Relaxed structures from a DFT study of the reaction CH3* + H* → CH4(g) (recombinative desorption) at two bonded surface atoms (Si-CH3 and Ge-H) on otherwise H-covered Si(110)

They can include metastable forms and reference structures, such as a clean host or a free molecule. Learned potentials proposed many of the starting structures, and made any amorphous part.

A slab (CGeH26Si59), relaxed in r2SCAN+rVV10 with the first 24 atoms held:
87
Lattice="11.5311 0 0 0 10.8716 0 0 0 25" pbc="T T F"
H 0 0.499 6
H 3.844 0.499 6
H 7.687 0.499 6
H 1.922 3.578 6
H 5.766 3.578 6
H 9.609 3.578 6
H 0 5.934 6
H 3.844 5.934 6
H 7.687 5.934 6
H 1.922 9.014 6
H 5.766 9.014 6
H 9.609 9.014 6
Si 0 1.359 7.217
Si 3.844 1.359 7.217
Si 7.687 1.359 7.217
Si 1.922 2.718 7.217
Si 5.766 2.718 7.217
Si 9.609 2.718 7.217
Si 0 6.795 7.217
Si 3.844 6.795 7.217
Si 7.687 6.795 7.217
Si 1.922 8.154 7.217
Si 5.766 8.154 7.217
Si 9.609 8.154 7.217
Si 0 0 9.13
Si 3.845 0.001 9.129
Si 7.685 0.001 9.129
Si 1.923 4.078 9.13
Si 5.765 4.075 9.138
Si 9.608 4.078 9.128
Si -0.001 5.432 9.127
Si 3.845 5.434 9.13
Si 7.686 5.433 9.129
Si 1.923 9.514 9.129
Si 5.765 9.513 9.13
Si 9.608 9.516 9.128
Si 0 1.368 11.042
Si 3.846 1.36 11.048
Si 7.684 1.363 11.046
Si 9.606 2.721 11.047
Si 7.688 6.792 11.047
Si 11.528 6.793 11.042
Si 1.919 8.147 11.042
Si 5.766 8.146 11.044
Si 9.609 8.152 11.042
Si 1.924 2.721 11.05
Si 5.765 2.723 11.069
Si 3.844 6.789 11.051
Si 3.843 10.851 12.947
Si 0 0.013 12.959
Si 1.919 4.082 12.971
Si 5.768 4.071 13.008
Si 9.607 4.079 12.969
Si 3.846 5.435 12.978
Si 7.686 5.439 12.973
Si 11.528 5.44 12.965
Si 1.913 9.515 12.951
Si 5.767 9.502 12.962
Si 9.614 9.523 12.952
Si 7.685 10.866 12.956
Ge 3.853 1.359 14.885
Si 7.683 1.355 14.863
Si 11.524 1.37 14.878
Si 1.902 2.721 14.883
Si 5.793 2.731 14.95
Si 9.6 2.703 14.873
Si 3.827 6.824 14.875
Si 7.706 6.826 14.871
Si 11.529 6.813 14.871
Si 5.766 8.146 14.883
Si 1.911 8.166 14.867
Si 9.619 8.171 14.865
H 3.83 0.459 16.134
H 7.702 0.484 16.081
H 11.526 0.491 16.088
H 1.9 3.597 16.096
H 9.592 3.574 16.089
H 11.526 5.946 16.089
H 3.785 5.967 16.098
H 7.754 5.968 16.093
H 1.907 9.041 16.079
H 5.767 9.028 16.09
H 9.62 9.043 16.079
H 5.791 4.786 16.402
C 5.794 3.711 16.574
H 4.91 3.463 17.164
H 6.68 3.468 17.163
